Relaxed crystal structures

Ag16Cd7Ge8WTe8Se24 (P1), relaxed in r2SCAN+rVV10:
{"group": "P1", "cell": {"a": 12.161, "b": 11.994, "c": 11.926, "alpha": 90.06, "beta": 89.48, "gamma": 89.66}, "sites": [["Ag", "1a", 0.0002, 0.3913, 0.62], ["Ag", "1a", -0.0332, 0.1406, 0.8924], ["Ag", "1a", 0.4776, 0.1323, 0.3674], ["Ag", "1a", 0.4942, 0.8725, 0.6441], ["Ag", "1a", 0.0046, 0.8809, 0.1147], ["Ag", "1a", -0.0181, 0.6212, 0.3871], ["Ag", "1a", 0.4678, 0.644, 0.8825], ["Ag", "1a", 0.511, 0.3645, 0.15], ["Ag", "1a", 0.0013, 0.8884, 0.6205], ["Ag", "1a", -0.0214, 0.6132, 0.9051], ["Ag", "1a", 0.4794, 0.6524, 0.3836], ["Ag", "1a", 0.5077, 0.3708, 0.6391], ["Ag", "1a", 0, 0.4024, 0.1162], ["Ag", "1a", -0.0271, 0.1178, 0.3818], ["Ag", "1a", 0.4714, 0.1315, 0.8672], ["Ag", "1a", 0.4855, 0.8856, 0.1214], ["W", "1a", 0.2177, 0.1477, 0.6098], ["Cd", "1a", 0.7307, 0.8771, 0.3732], ["Cd", "1a", 0.2532, 0.6195, 0.1301], ["Cd", "1a", 0.7111, 0.378, 0.8743], ["Cd", "1a", 0.2344, 0.6277, 0.6225], ["Cd", "1a", 0.7245, 0.3805, 0.3727], ["Cd", "1a", 0.2256, 0.1228, 0.1163], ["Cd", "1a", 0.7314, 0.8768, 0.8751], ["Ge", "1a", 0.2299, 0.3713, 0.8604], ["Ge", "1a", 0.73, 0.123, 0.619], ["Ge", "1a", 0.2311, 0.88, 0.3733], ["Ge", "1a", 0.7259, 0.6249, 0.1218], ["Ge", "1a", 0.1962, 0.86, 0.8551], ["Ge", "1a", 0.7358, 0.6242, 0.624], ["Ge", "1a", 0.2409, 0.3755, 0.3616], ["Ge", "1a", 0.7332, 0.1208, 0.1209], ["Te", "1a", 0.3513, 1.0064, 0.5154], ["Te", "1a", 0.8633, 0.7424, 0.2353], ["Te", "1a", 0.3739, 0.4694, 0.989], ["Te", "1a", 0.853, 0.2542, 0.7335], ["Te", "1a", 0.3695, 0.4849, 0.4917], ["Te", "1a", 0.8639, 0.2499, 0.2336], ["Te", "1a", 0.3426, 0.9819, 0.9752], ["Te", "1a", 0.8727, 0.7409, 0.7445], ["Se", "1a", 0.3394, 0.2448, 0.7291], ["Se", "1a", 0.1031, 1.0507, 0.7275], ["Se", "1a", 0.1157, 0.2615, 0.4809], ["Se", "1a", 0.8466, 0.0039, 0.5125], ["Se", "1a", 0.6198, 0.7455, 0.5166], ["Se", "1a", 0.6137, 0.0136, 0.2403], ["Se", "1a", 0.3547, 0.7724, 0.2584], ["Se", "1a", 0.1214, 0.4981, 0.2653], ["Se", "1a", 0.1214, 0.7365, 1.005], ["Se", "1a", 0.8336, 0.4985, 0.0136], ["Se", "1a", 0.6091, 0.2301, 0.0098], ["Se", "1a", 0.6077, 0.528, 0.7453], ["Se", "1a", 0.3464, 0.7598, 0.7523], ["Se", "1a", 0.1126, 0.5005, 0.764], ["Se", "1a", 0.1152, 0.762, 0.4867], ["Se", "1a", 0.8475, 0.5047, 0.5093], ["Se", "1a", 0.6127, 0.2358, 0.5051], ["Se", "1a", 0.6069, 0.5259, 0.2487], ["Se", "1a", 0.3484, 0.2558, 0.2472], ["Se", "1a", 0.1113, 0.9964, 0.2637], ["Se", "1a", 0.112, 0.2668, 0.9855], ["Se", "1a", 0.8529, 0.0029, 0.0117], ["Se", "1a", 0.6114, 0.7435, 0.0101], ["Se", "1a", 0.6158, 0.0189, 0.7442]]}

Ag16Cd7Ge8IrTe8Se24 (P1), relaxed in r2SCAN+rVV10:
{"group": "P1", "cell": {"a": 12.134, "b": 11.906, "c": 11.893, "alpha": 89.27, "beta": 89.39, "gamma": 89.19}, "sites": [["Ag", "1a", 0.0002, 0.3913, 0.62], ["Ag", "1a", 0.0344, 0.1073, 0.8829], ["Ag", "1a", 0.5166, 0.1265, 0.3786], ["Ag", "1a", 0.4935, 0.8781, 0.6251], ["Ag", "1a", 0.0046, 0.8959, 0.1123], ["Ag", "1a", 0.0228, 0.6172, 0.3849], ["Ag", "1a", 0.5309, 0.6312, 0.8673], ["Ag", "1a", 0.5037, 0.3729, 0.1402], ["Ag", "1a", 0.0028, 0.8774, 0.6288], ["Ag", "1a", 0.0239, 0.6145, 0.9067], ["Ag", "1a", 0.5214, 0.6362, 0.3814], ["Ag", "1a", 0.491, 0.3364, 0.6559], ["Ag", "1a", -0.0057, 0.3808, 0.139], ["Ag", "1a", 0.0445, 0.1117, 0.4278], ["Ag", "1a", 0.5217, 0.1455, 0.8608], ["Ag", "1a", 0.5012, 0.8687, 0.1421], ["Ir", "1a", 0.2204, 0.1269, 0.6251], ["Cd", "1a", 0.7588, 0.8715, 0.3698], ["Cd", "1a", 0.2629, 0.6224, 0.1212], ["Cd", "1a", 0.7523, 0.3707, 0.8693], ["Cd", "1a", 0.2583, 0.6187, 0.626], ["Cd", "1a", 0.7529, 0.3663, 0.3729], ["Cd", "1a", 0.2472, 0.1211, 0.1239], ["Cd", "1a", 0.7471, 0.8692, 0.8746], ["Ge", "1a", 0.2438, 0.3626, 0.8694], ["Ge", "1a", 0.7563, 0.1153, 0.6211], ["Ge", "1a", 0.25, 0.8691, 0.3744], ["Ge", "1a", 0.7537, 0.6152, 0.1213], ["Ge", "1a", 0.2634, 0.8653, 0.8707], ["Ge", "1a", 0.7527, 0.6172, 0.6188], ["Ge", "1a", 0.2635, 0.3717, 0.3638], ["Ge", "1a", 0.7544, 0.1191, 0.1202], ["Te", "1a", 0.3562, 1.0105, 0.5005], ["Te", "1a", 0.8909, 0.7335, 0.2333], ["Te", "1a", 0.3874, 0.4815, 0.9751], ["Te", "1a", 0.8906, 0.2293, 0.7407], ["Te", "1a", 0.3961, 0.479, 0.4931], ["Te", "1a", 0.8912, 0.2155, 0.255], ["Te", "1a", 0.3906, 0.9927, 0.9853], ["Te", "1a", 0.8849, 0.7241, 0.7494], ["Se", "1a", 0.3382, 0.2243, 0.7569], ["Se", "1a", 0.1502, 0.9818, 0.7486], ["Se", "1a", 0.1526, 0.2746, 0.5038], ["Se", "1a", 0.8734, 0.0031, 0.5057], ["Se", "1a", 0.6392, 0.7494, 0.5168], ["Se", "1a", 0.6356, 0.0069, 0.2389], ["Se", "1a", 0.3711, 0.7511, 0.2681], ["Se", "1a", 0.1419, 0.488, 0.2548], ["Se", "1a", 0.1421, 0.7662, 0.9967], ["Se", "1a", 0.8682, 0.4999, 0.0065], ["Se", "1a", 0.6351, 0.2439, 0.0156], ["Se", "1a", 0.6318, 0.499, 0.7276], ["Se", "1a", 0.3787, 0.7479, 0.7589], ["Se", "1a", 0.1313, 0.4892, 0.7615], ["Se", "1a", 0.1361, 0.7583, 0.4968], ["Se", "1a", 0.8678, 0.5093, 0.4967], ["Se", "1a", 0.6358, 0.2381, 0.5185], ["Se", "1a", 0.6353, 0.5082, 0.2423], ["Se", "1a", 0.3734, 0.2458, 0.257], ["Se", "1a", 0.1294, 0.9867, 0.264], ["Se", "1a", 0.1253, 0.2642, 0.998], ["Se", "1a", 0.8659, 0.0109, -0.0052], ["Se", "1a", 0.6329, 0.7386, 0.019], ["Se", "1a", 0.6338, 0.0058, 0.7347]]}

Ag16Cd7Ge8TaTe8Se24 (Cm), relaxed in r2SCAN+rVV10:
{"group": "Cm", "cell": {"a": 17.104, "b": 16.674, "c": 12.267, "beta": 90.82}, "sites": [["Ag", "4b", 0, 0.1113, 0], ["Ag", "4b", 0.0019, 0.3686, 0.5019], ["Ag", "4b", 0.003, 0.3873, 0.0008], ["Ag", "4b", 0.2472, 0.119, 0.4963], ["Ag", "4b", 0.2493, 0.3624, 0.0025], ["Ag", "4b", 0.249, 0.3866, 0.5026], ["Ag", "4b", 0.2562, 0.1342, 0.0049], ["Ag", "4b", 0.4973, 0.3641, 0.503], ["Cd", "2a", 0.3685, 0, 0.2639], ["Cd", "2a", 0.6169, 0, 0.7642], ["Cd", "2a", 0.8658, 0, 0.2609], ["Cd", "4b", 0.1164, 0.2497, 0.2604], ["Cd", "4b", 0.3719, 0.2485, 0.7658], ["Ge", "2a", 0.1135, 0, 0.2622], ["Ge", "2a", 0.3555, 0, 0.7567], ["Ge", "2a", 0.6152, 0, 0.2606], ["Ge", "2a", 0.8633, 0, 0.764], ["Ge", "4b", 0.1164, 0.2484, 0.7575], ["Ge", "4b", 0.3651, 0.2503, 0.2613], ["Ta", "2a", 0.1148, 0, 0.7696], ["Te", "2a", 0.2317, 0, 0.1331], ["Te", "2a", 0.4825, 0, 0.6323], ["Te", "2a", 0.7312, 0, 0.1267], ["Te", "2a", 0.9898, 0, 0.6386], ["Te", "4b", 0.2373, 0.25, 0.6296], ["Te", "4b", 0.4817, 0.2505, 0.1259], ["Se", "2a", 0.2172, 0, 0.6421], ["Se", "2a", 0.5008, 0, 0.1485], ["Se", "2a", 0.75, 0, 0.6494], ["Se", "2a", 0.9995, 0, 0.1503], ["Se", "4b", 0.0011, 0.2512, 0.6447], ["Se", "4b", 0.1183, 0.1144, 0.3792], ["Se", "4b", 0.1232, 0.3623, 0.8784], ["Se", "4b", 0.1228, 0.3854, 0.3779], ["Se", "4b", 0.1247, 0.1227, 0.8791], ["Se", "4b", 0.2501, 0.2494, 0.1492], ["Se", "4b", 0.3708, 0.3652, 0.3799], ["Se", "4b", 0.3714, 0.3854, 0.8816], ["Se", "4b", 0.3733, 0.136, 0.3808], ["Se", "4b", 0.3743, 0.1143, 0.8814]]}

Ag16Cd7Ge8TcTe8Se24 (Cm), relaxed in r2SCAN:
{"group": "Cm", "cell": {"a": 17.136, "b": 16.826, "c": 12.303, "beta": 90.86}, "sites": [["Ag", "4b", 0, 0.1106, 0], ["Ag", "4b", 0.0003, 0.3826, 0.0001], ["Ag", "4b", 0.0005, 0.1345, 0.4989], ["Ag", "4b", 0.2502, 0.1344, 0.9989], ["Ag", "4b", 0.25, 0.3691, 0.0003], ["Ag", "4b", 0.2508, 0.3862, 0.4963], ["Ag", "4b", 0.2516, 0.1169, 0.5008], ["Ag", "4b", 0.4994, 0.1346, 0.4992], ["Cd", "2a", 0.1214, 0, 0.7591], ["Cd", "2a", 0.3716, 0, 0.2566], ["Cd", "2a", 0.6212, 0, 0.7593], ["Cd", "4b", 0.1215, 0.2497, 0.2588], ["Cd", "4b", 0.3713, 0.2501, 0.7596], ["Ge", "2a", 0.1164, 0, 0.2604], ["Ge", "2a", 0.3664, 0, 0.7587], ["Ge", "2a", 0.6167, 0, 0.2585], ["Ge", "2a", 0.8664, 0, 0.7582], ["Ge", "4b", 0.1166, 0.2501, 0.7588], ["Ge", "4b", 0.3665, 0.2496, 0.2566], ["Tc", "2a", 0.8725, 0, 0.2707], ["Te", "2a", 0.2329, 0, 0.1272], ["Te", "2a", 0.484, 0, 0.6276], ["Te", "2a", 0.7398, 0, 0.1364], ["Te", "2a", 0.9841, 0, 0.6274], ["Te", "4b", 0.2344, 0.2517, 0.6274], ["Te", "4b", 0.4846, 0.2522, 0.1264], ["Se", "2a", 0.2534, 0, 0.6436], ["Se", "2a", 0.5042, 0, 0.1421], ["Se", "2a", 0.7531, 0, 0.6438], ["Se", "2a", 0.9988, 0, 0.1526], ["Se", "4b", 0.0032, 0.25, 0.644], ["Se", "4b", 0.1221, 0.1361, 0.8765], ["Se", "4b", 0.1218, 0.386, 0.3759], ["Se", "4b", 0.1227, 0.3641, 0.8765], ["Se", "4b", 0.1235, 0.114, 0.3772], ["Se", "4b", 0.2531, 0.2507, 0.1423], ["Se", "4b", 0.3725, 0.3866, 0.8762], ["Se", "4b", 0.3726, 0.1138, 0.8763], ["Se", "4b", 0.3725, 0.1359, 0.3743], ["Se", "4b", 0.3731, 0.3644, 0.3741]]}

Ag16Cd7PdGe8Te8Se24 (Cm), relaxed in r2SCAN+rVV10:
{"group": "Cm", "cell": {"a": 17.059, "b": 16.724, "c": 12.091, "beta": 91.12}, "sites": [["Ag", "4b", 0, 0.0945, 0], ["Ag", "4b", 0.0034, 0.1344, 0.5142], ["Ag", "4b", 0.2414, 0.3911, 0.5047], ["Ag", "4b", 0.2453, 0.1214, 0.5035], ["Ag", "4b", 0.2451, 0.3665, 0.0086], ["Ag", "4b", 0.2507, 0.1248, 0.9953], ["Ag", "4b", 0.4905, 0.1214, 0.9963], ["Ag", "4b", 0.497, 0.14, 0.4984], ["Cd", "2a", 0.3802, 0, 0.2534], ["Cd", "2a", 0.6273, 0, 0.7493], ["Cd", "2a", 0.8836, 0, 0.2392], ["Cd", "4b", 0.1292, 0.2497, 0.2375], ["Cd", "4b", 0.3811, 0.2513, 0.7439], ["Pd", "2a", 0.1295, 0, 0.7134], ["Ge", "2a", 0.1349, 0, 0.2467], ["Ge", "2a", 0.3823, 0, 0.7394], ["Ge", "2a", 0.6322, 0, 0.2413], ["Ge", "2a", 0.8817, 0, 0.7394], ["Ge", "4b", 0.1349, 0.2529, 0.7518], ["Ge", "4b", 0.383, 0.2512, 0.2426], ["Te", "2a", 0.0174, 0, 0.3793], ["Te", "2a", 0.253, 0, 0.8481], ["Te", "2a", 0.5195, 0, 0.3818], ["Te", "2a", 0.767, 0, 0.8776], ["Te", "4b", 0.0168, 0.2413, 0.8824], ["Te", "4b", 0.2646, 0.2549, 0.3749], ["Se", "2a", 0.0048, 0, 0.8293], ["Se", "2a", 0.247, 0, 0.3662], ["Se", "2a", 0.493, 0, 0.8617], ["Se", "2a", 0.7488, 0, 0.3513], ["Se", "4b", 0.1204, 0.3865, 0.1219], ["Se", "4b", 0.1228, 0.3648, 0.6295], ["Se", "4b", 0.1283, 0.1117, 0.1236], ["Se", "4b", 0.1302, 0.1362, 0.6378], ["Se", "4b", 0.2502, 0.2507, 0.8644], ["Se", "4b", 0.3732, 0.3855, 0.6206], ["Se", "4b", 0.3739, 0.1334, 0.1293], ["Se", "4b", 0.377, 0.1159, 0.6232], ["Se", "4b", 0.3786, 0.3641, 0.1199], ["Se", "4b", 0.4981, 0.2554, 0.3568]]}

Ag16Cd7Ge8MoTe8Se24 (Cm), relaxed in r2SCAN+rVV10:
{"group": "Cm", "cell": {"a": 17.081, "b": 16.774, "c": 12.088, "beta": 91.13}, "sites": [["Ag", "4b", 0, 0.0994, 0], ["Ag", "4b", 0.0008, 0.3798, 0.0053], ["Ag", "4b", 0.003, 0.3634, 0.5051], ["Ag", "4b", 0.2432, 0.3767, 0.4934], ["Ag", "4b", 0.2452, 0.0994, 0.5225], ["Ag", "4b", 0.2494, 0.1238, 0.0023], ["Ag", "4b", 0.2521, 0.3634, 0.0071], ["Ag", "4b", 0.4962, 0.3617, 0.5073], ["Cd", "2a", 0.3867, 0, 0.2433], ["Cd", "2a", 0.6337, 0, 0.7564], ["Cd", "2a", 0.8853, 0, 0.2507], ["Cd", "4b", 0.136, 0.2492, 0.2445], ["Cd", "4b", 0.383, 0.2513, 0.7453], ["Ge", "2a", 0.1364, 0, 0.2477], ["Ge", "2a", 0.389, 0, 0.7459], ["Ge", "2a", 0.6381, 0, 0.2458], ["Ge", "2a", 0.8831, 0, 0.7377], ["Ge", "4b", 0.1371, 0.2553, 0.7534], ["Ge", "4b", 0.3866, 0.2496, 0.2457], ["Mo", "2a", 0.1295, 0, 0.7116], ["Te", "2a", 0.0223, 0, 0.3861], ["Te", "2a", 0.258, 0, 0.8529], ["Te", "2a", 0.5215, 0, 0.3797], ["Te", "2a", 0.7735, 0, 0.8835], ["Te", "4b", 0.0186, 0.2442, 0.8833], ["Te", "4b", 0.2708, 0.2387, 0.3821], ["Se", "2a", 0.0073, 0, 0.8325], ["Se", "2a", 0.2529, 0, 0.3577], ["Se", "2a", 0.4996, 0, 0.8677], ["Se", "2a", 0.7512, 0, 0.363], ["Se", "4b", 0.0023, 0.2504, 0.358], ["Se", "4b", 0.1249, 0.1417, 0.6329], ["Se", "4b", 0.1273, 0.1124, 0.1269], ["Se", "4b", 0.1291, 0.3679, 0.6332], ["Se", "4b", 0.13, 0.3857, 0.1278], ["Se", "4b", 0.2521, 0.2471, 0.8655], ["Se", "4b", 0.372, 0.3847, 0.622], ["Se", "4b", 0.3778, 0.1354, 0.1257], ["Se", "4b", 0.3813, 0.1144, 0.6273], ["Se", "4b", 0.3813, 0.3653, 0.1287]]}

Ag16Cd7RhGe8Te8Se24 (P1), relaxed in r2SCAN+rVV10:
{"group": "P1", "cell": {"a": 12.139, "b": 11.908, "c": 11.893, "alpha": 89.32, "beta": 89.25, "gamma": 89.18}, "sites": [["Ag", "1a", 0.0002, 0.3913, 0.62], ["Ag", "1a", 0.0227, 0.1106, 0.8845], ["Ag", "1a", 0.505, 0.1256, 0.3825], ["Ag", "1a", 0.4894, 0.8805, 0.6297], ["Ag", "1a", -0.0026, 0.8932, 0.1165], ["Ag", "1a", 0.0127, 0.6155, 0.3908], ["Ag", "1a", 0.5197, 0.6354, 0.8727], ["Ag", "1a", 0.5002, 0.3727, 0.1434], ["Ag", "1a", -0.0022, 0.8797, 0.6321], ["Ag", "1a", 0.0143, 0.6159, 0.9102], ["Ag", "1a", 0.5094, 0.6377, 0.3869], ["Ag", "1a", 0.4906, 0.3399, 0.6602], ["Ag", "1a", -0.0067, 0.3864, 0.1359], ["Ag", "1a", 0.0262, 0.1167, 0.4148], ["Ag", "1a", 0.5096, 0.1525, 0.8566], ["Ag", "1a", 0.4939, 0.8754, 0.1446], ["Rh", "1a", 0.2058, 0.1246, 0.6288], ["Cd", "1a", 0.7518, 0.8703, 0.3739], ["Cd", "1a", 0.258, 0.622, 0.1262], ["Cd", "1a", 0.7438, 0.3691, 0.8728], ["Cd", "1a", 0.2493, 0.618, 0.6281], ["Cd", "1a", 0.7427, 0.3681, 0.3758], ["Cd", "1a", 0.2428, 0.1203, 0.1254], ["Cd", "1a", 0.7405, 0.8693, 0.878], ["Ge", "1a", 0.2385, 0.3625, 0.8712], ["Ge", "1a", 0.7498, 0.1151, 0.6232], ["Ge", "1a", 0.2427, 0.8706, 0.3782], ["Ge", "1a", 0.745, 0.616, 0.1243], ["Ge", "1a", 0.2561, 0.8635, 0.8741], ["Ge", "1a", 0.7454, 0.6171, 0.623], ["Ge", "1a", 0.2558, 0.3702, 0.3677], ["Ge", "1a", 0.7467, 0.1187, 0.1226], ["Te", "1a", 0.3476, 1.0097, 0.5066], ["Te", "1a", 0.8834, 0.7319, 0.237], ["Te", "1a", 0.3812, 0.4803, 0.979], ["Te", "1a", 0.8834, 0.2319, 0.7407], ["Te", "1a", 0.3877, 0.4775, 0.4966], ["Te", "1a", 0.8821, 0.2237, 0.2515], ["Te", "1a", 0.3846, 0.9934, 0.9836], ["Te", "1a", 0.8784, 0.7254, 0.7511], ["Se", "1a", 0.3307, 0.2298, 0.7532], ["Se", "1a", 0.1409, 0.9802, 0.7571], ["Se", "1a", 0.1419, 0.2695, 0.5001], ["Se", "1a", 0.8667, 0.0023, 0.5083], ["Se", "1a", 0.6317, 0.7483, 0.5205], ["Se", "1a", 0.6298, 0.0081, 0.2444], ["Se", "1a", 0.3652, 0.7551, 0.2705], ["Se", "1a", 0.1358, 0.4891, 0.2603], ["Se", "1a", 0.1362, 0.7642, 1.0008], ["Se", "1a", 0.8584, 0.5005, 0.0086], ["Se", "1a", 0.6261, 0.2408, 0.0169], ["Se", "1a", 0.6242, 0.502, 0.7347], ["Se", "1a", 0.3703, 0.7483, 0.7593], ["Se", "1a", 0.1241, 0.4898, 0.7665], ["Se", "1a", 0.1283, 0.7582, 0.4986], ["Se", "1a", 0.8596, 0.5066, 0.5023], ["Se", "1a", 0.6286, 0.2364, 0.5199], ["Se", "1a", 0.626, 0.5112, 0.2467], ["Se", "1a", 0.3665, 0.2469, 0.2585], ["Se", "1a", 0.1243, 0.9863, 0.2645], ["Se", "1a", 0.1207, 0.2631, 0.9997], ["Se", "1a", 0.8598, 0.0098, -0.0007], ["Se", "1a", 0.625, 0.7409, 0.0231], ["Se", "1a", 0.628, 0.0079, 0.7396]]}

Ag16Cd7Ge8NbTe8Se24 (Cm), relaxed in r2SCAN+rVV10:
{"group": "Cm", "cell": {"a": 17.037, "b": 16.705, "c": 12.268, "beta": 90.93}, "sites": [["Ag", "4b", 0, 0.1085, 0], ["Ag", "4b", 0.0002, 0.1336, 0.4963], ["Ag", "4b", 0.244, 0.3646, 0.9926], ["Ag", "4b", 0.2494, 0.3877, 0.4979], ["Ag", "4b", 0.2506, 0.115, 0.4954], ["Ag", "4b", 0.2517, 0.1356, 0.9982], ["Ag", "4b", 0.4956, 0.1163, 0.9939], ["Ag", "4b", 0.4982, 0.1342, 0.4959], ["Cd", "2a", 0.1335, 0, 0.734], ["Cd", "2a", 0.3825, 0, 0.24], ["Cd", "2a", 0.6304, 0, 0.7352], ["Cd", "4b", 0.1294, 0.2502, 0.2342], ["Cd", "4b", 0.3817, 0.2505, 0.7371], ["Ge", "2a", 0.1326, 0, 0.2389], ["Ge", "2a", 0.3846, 0, 0.7378], ["Ge", "2a", 0.6393, 0, 0.2352], ["Ge", "2a", 0.8849, 0, 0.7361], ["Ge", "4b", 0.134, 0.2494, 0.7375], ["Ge", "4b", 0.3837, 0.251, 0.2412], ["Nb", "2a", 0.8783, 0, 0.2213], ["Te", "2a", 0.0001, 0, 0.3578], ["Te", "2a", 0.2677, 0, 0.8703], ["Te", "2a", 0.5209, 0, 0.3698], ["Te", "2a", 0.7673, 0, 0.8669], ["Te", "4b", 0.0166, 0.2466, 0.8723], ["Te", "4b", 0.2637, 0.2521, 0.3712], ["Se", "2a", 0.0001, 0, 0.8465], ["Se", "2a", 0.2482, 0, 0.3523], ["Se", "2a", 0.4986, 0, 0.8518], ["Se", "2a", 0.768, 0, 0.3442], ["Se", "4b", 0.125, 0.385, 0.1165], ["Se", "4b", 0.1264, 0.3642, 0.619], ["Se", "4b", 0.1281, 0.1352, 0.6174], ["Se", "4b", 0.1287, 0.1141, 0.1187], ["Se", "4b", 0.2492, 0.2487, 0.8508], ["Se", "4b", 0.3749, 0.3729, 0.1176], ["Se", "4b", 0.3775, 0.1144, 0.6202], ["Se", "4b", 0.3776, 0.1359, 0.1233], ["Se", "4b", 0.3779, 0.386, 0.6188], ["Se", "4b", 0.4994, 0.2508, 0.3541]]}
